Relaxed structures: Fm-3m CrN(100) on P42/mnm MgF2(101)

3 cells of CrN(100) on 2 of MgF2(101), with [01-1] along [10-1]; the film is strained by +2.4% and −4.7% in the plane and +1.2% along its normal. The learned potential PET-MAD placed the film on the substrate, for up to three pairs of terminations. DFT then relaxed up to 6 Å on each side of the interface, with the rest of the substrate held and the rest of the film rigid, and the same atoms of each slab alone.

The strained slab of Fm-3m CrN(100) alone (66 Cr and 66 N atoms), relaxed in r2SCAN+rVV10:
132
Lattice="0 5.495 0 -9.1727 0 0 0 0 34.56" pbc="T T F"
N -7.939 0.001 6.892
N -4.882 0.001 6.892
N -1.824 0.001 6.892
Cr -6.41 1.358 6.943
Cr -3.353 1.358 6.943
Cr -0.295 1.358 6.943
N -7.939 2.749 6.892
N -4.882 2.749 6.892
N -1.824 2.749 6.892
Cr -6.41 4.105 6.943
Cr -3.353 4.105 6.943
Cr -0.295 4.105 6.943
Cr -7.939 0.102 8.945
Cr -4.882 0.102 8.945
Cr -1.824 0.102 8.945
N -6.41 1.493 8.922
N -3.353 1.493 8.922
N -0.295 1.493 8.922
Cr -7.939 2.849 8.945
Cr -4.882 2.849 8.945
Cr -1.824 2.849 8.945
N -6.41 4.241 8.922
N -3.353 4.241 8.922
N -0.295 4.241 8.922
N -7.939 0.208 11.025
N -4.882 0.208 11.025
N -1.824 0.208 11.025
Cr -6.411 1.58 11.023
Cr -3.353 1.58 11.023
Cr -0.296 1.58 11.023
N -7.939 2.956 11.025
N -4.882 2.956 11.025
N -1.824 2.956 11.025
Cr -6.411 4.328 11.023
Cr -3.353 4.328 11.023
Cr -0.296 4.328 11.023
Cr -7.94 0.314 13.083
Cr -4.882 0.314 13.083
Cr -1.825 0.314 13.083
N -6.411 1.687 13.083
N -3.353 1.687 13.083
N -0.296 1.687 13.083
Cr -7.94 3.061 13.083
Cr -4.882 3.061 13.083
Cr -1.825 3.061 13.083
N -6.411 4.435 13.083
N -3.353 4.435 13.083
N -0.296 4.435 13.083
N -7.94 0.413 15.182
N -4.882 0.413 15.182
N -1.825 0.413 15.182
Cr -6.411 1.787 15.182
Cr -3.353 1.787 15.182
Cr -0.296 1.787 15.182
N -7.94 3.161 15.182
N -4.882 3.161 15.182
N -1.825 3.161 15.182
Cr -6.411 4.535 15.182
Cr -3.353 4.535 15.182
Cr -0.296 4.535 15.182
Cr -7.94 0.513 17.28
Cr -4.882 0.513 17.28
Cr -1.825 0.513 17.28
N -6.411 1.886 17.28
N -3.353 1.886 17.28
N -0.296 1.886 17.28
Cr -7.94 3.26 17.28
Cr -4.882 3.26 17.28
Cr -1.825 3.26 17.28
N -6.411 4.634 17.28
N -3.353 4.634 17.28
N -0.296 4.634 17.28
N -7.94 0.612 19.378
N -4.882 0.612 19.378
N -1.825 0.612 19.378
Cr -6.411 1.986 19.378
Cr -3.353 1.986 19.378
Cr -0.296 1.986 19.378
N -7.94 3.36 19.378
N -4.882 3.36 19.378
N -1.825 3.36 19.378
Cr -6.411 4.734 19.378
Cr -3.353 4.734 19.378
Cr -0.296 4.734 19.378
Cr -7.94 0.712 21.476
Cr -4.882 0.712 21.476
Cr -1.825 0.712 21.476
N -6.411 2.085 21.476
N -3.353 2.085 21.476
N -0.296 2.085 21.476
Cr -7.94 3.459 21.476
Cr -4.882 3.459 21.476
Cr -1.825 3.459 21.476
N -6.411 4.833 21.476
N -3.353 4.833 21.476
N -0.296 4.833 21.476
N -7.94 0.811 23.575
N -4.882 0.811 23.575
N -1.825 0.811 23.575
Cr -6.411 2.185 23.575
Cr -3.353 2.185 23.575
Cr -0.296 2.185 23.575
N -7.94 3.559 23.575
N -4.882 3.559 23.575
N -1.825 3.559 23.575
Cr -6.411 4.933 23.575
Cr -3.353 4.933 23.575
Cr -0.296 4.933 23.575
Cr -7.94 0.911 25.673
Cr -4.882 0.911 25.673
Cr -1.825 0.911 25.673
N -6.411 2.284 25.673
N -3.353 2.284 25.673
N -0.296 2.284 25.673
Cr -7.94 3.658 25.673
Cr -4.882 3.658 25.673
Cr -1.825 3.658 25.673
N -6.411 5.032 25.673
N -3.353 5.032 25.673
N -0.296 5.032 25.673
N -7.94 1.01 27.771
N -4.882 1.01 27.771
N -1.825 1.01 27.771
Cr -6.411 2.384 27.771
Cr -3.353 2.384 27.771
Cr -0.296 2.384 27.771
N -7.94 3.758 27.771
N -4.882 3.758 27.771
N -1.825 3.758 27.771
Cr -6.411 5.131 27.771
Cr -3.353 5.131 27.771
Cr -0.296 5.131 27.771
